Relaxed crystal structures

NaYMn2O6 (Pmc21), relaxed in r2SCAN:
{"group": "Pmc2_1", "cell": {"a": 7.41, "b": 5.192, "c": 5.251}, "sites": [["Y", "2a", 0, 0.742, 0.055], ["Na", "2b", 0.5, 0.757, 0.9751], ["Mn", "4c", 0.2623, 0.2459, 0.0098], ["O", "2a", 0, 0.8254, 0.4923], ["O", "2b", 0.5, 0.6793, 0.5249], ["O", "4c", 0.2012, 0.4639, 0.291], ["O", "4c", 0.2755, 0.0497, 0.7082]]}

NaMn2ScO6 (Pmc21), relaxed in r2SCAN:
{"group": "Pmc2_1", "cell": {"a": 7.284, "b": 5.036, "c": 5.238}, "sites": [["Sc", "2a", 0, 0.7336, 0.068], ["Na", "2b", 0.5, 0.7539, 0.9489], ["Mn", "4c", 0.2559, 0.241, -0.001], ["O", "2a", 0, 0.8585, 0.458], ["O", "2b", 0.5, 0.6837, 0.5166], ["O", "4c", 0.1847, 0.4487, 0.2888], ["O", "4c", 0.2739, 0.0729, 0.6759]]}

NaMn2FeO6 (Pmc21), relaxed in r2SCAN:
{"group": "Pmc2_1", "cell": {"a": 7.248, "b": 4.95, "c": 5.178}, "sites": [["Fe", "2a", 0, 0.7376, 0.068], ["Na", "2b", 0.5, 0.7607, 0.9405], ["Mn", "4c", 0.254, 0.2421, 0.995], ["O", "2a", 0, 0.8765, 0.4443], ["O", "2b", 0.5, 0.6751, 0.5175], ["O", "4c", 0.1772, 0.4446, 0.294], ["O", "4c", 0.2783, 0.0754, 0.6759]]}

NaScGe2O6 (Pmc21), no spin, relaxed in r2SCAN:
{"group": "Pmc2_1", "cell": {"a": 7.355, "b": 5.062, "c": 5.21}, "sites": [["Sc", "2a", 0, 0.7388, 0.068], ["Na", "2b", 0.5, 0.756, 0.9575], ["Ge", "4c", 0.2593, 0.2425, 0], ["O", "2a", 0, 0.8521, 0.4632], ["O", "2b", 0.5, 0.6737, 0.525], ["O", "4c", 0.185, 0.4529, 0.2889], ["O", "4c", 0.2728, 0.0718, 0.6798]]}

NaCo2ScO6 (Pmc21), relaxed in r2SCAN:
{"group": "Pmc2_1", "cell": {"a": 7.111, "b": 4.987, "c": 5.218}, "sites": [["Sc", "2a", 0, 0.722, 0.068], ["Na", "2b", 0.5, 0.7627, 0.9316], ["Co", "4c", 0.2589, 0.2372, -0.0016], ["O", "2a", 0, 0.8658, 0.4551], ["O", "2b", 0.5, 0.6591, 0.5199], ["O", "4c", 0.1853, 0.4508, 0.2883], ["O", "4c", 0.2851, 0.0702, 0.6803]]}

NaMn2AlO6 (R3), relaxed in r2SCAN:
{"group": "R3", "cell": {"a": 4.946, "c": 13.254}, "sites": [["Mn", "3a", 0, 0, 0], ["Mn", "3a", 0, 0, 0.5047], ["Al", "3a", 0, 0, 0.3029], ["Na", "3a", 0, 0, 0.7812], ["O", "9b", 0.0879, 0.3547, 0.0683], ["O", "9b", 0.6686, 0.9852, 0.5775]]}

NaMn2ScO6 (Pmmn), relaxed in r2SCAN:
{"group": "Pmmn", "origin": 2, "cell": {"a": 2.862, "b": 6.978, "c": 9.71}, "sites": [["Sc", "2a", 0.25, 0.25, 1.0038], ["Na", "2b", 0.75, 0.25, 0.5075], ["Mn", "4e", 0.25, 0.0044, 0.7548], ["O", "2a", 0.25, 0.25, 0.6996], ["O", "2b", 0.75, 0.25, 0.1581], ["O", "4e", 0.25, 0.4468, 0.3576], ["O", "4e", 0.75, 0.4434, 0.8946]]}

NaMn2FeO6 (Pmmn), relaxed in r2SCAN:
{"group": "Pmmn", "origin": 2, "cell": {"a": 2.806, "b": 6.943, "c": 9.736}, "sites": [["Fe", "2a", 0.25, 0.25, 0.0047], ["Na", "2b", 0.75, 0.25, 0.5035], ["Mn", "4e", 0.25, 0.0076, 0.7588], ["O", "2a", 0.25, 0.25, 0.6911], ["O", "2b", 0.75, 0.25, 0.1509], ["O", "4e", 0.25, 0.4444, 0.3534], ["O", "4e", 0.75, 0.4364, 0.8973]]}

NaMn2ScO6 (P21/m), relaxed in r2SCAN:
{"group": "P2_1/m", "cell": {"a": 5.726, "b": 6.989, "c": 4.934, "beta": 107.42}, "sites": [["Mn", "4f", 0.2552, 0.0023, 0.007], ["Sc", "2e", 0.8808, 0.25, 0.5208], ["Na", "2e", 0.3735, 0.25, 0.5048], ["O", "2e", 0.7217, 0.25, 0.8442], ["O", "2e", 0.2058, 0.25, 0.8617], ["O", "4f", 0.0536, 0.4513, 0.2637], ["O", "4f", 0.5783, 0.4403, 0.2515]]}

NaNi2ScO6 (P21/m), relaxed in PBE:
{"group": "P2_1/m", "cell": {"a": 5.797, "b": 7.008, "c": 4.894, "beta": 107.98}, "sites": [["Ni", "4f", 0.2541, 0.0032, 0.0081], ["Sc", "2e", 0.8775, 0.25, 0.5215], ["Na", "2e", 0.3708, 0.25, 0.4952], ["O", "2e", 0.7191, 0.25, 0.842], ["O", "2e", 0.2066, 0.25, 0.8539], ["O", "4f", 0.0544, 0.4573, 0.2632], ["O", "4f", 0.5793, 0.4485, 0.2541]]}
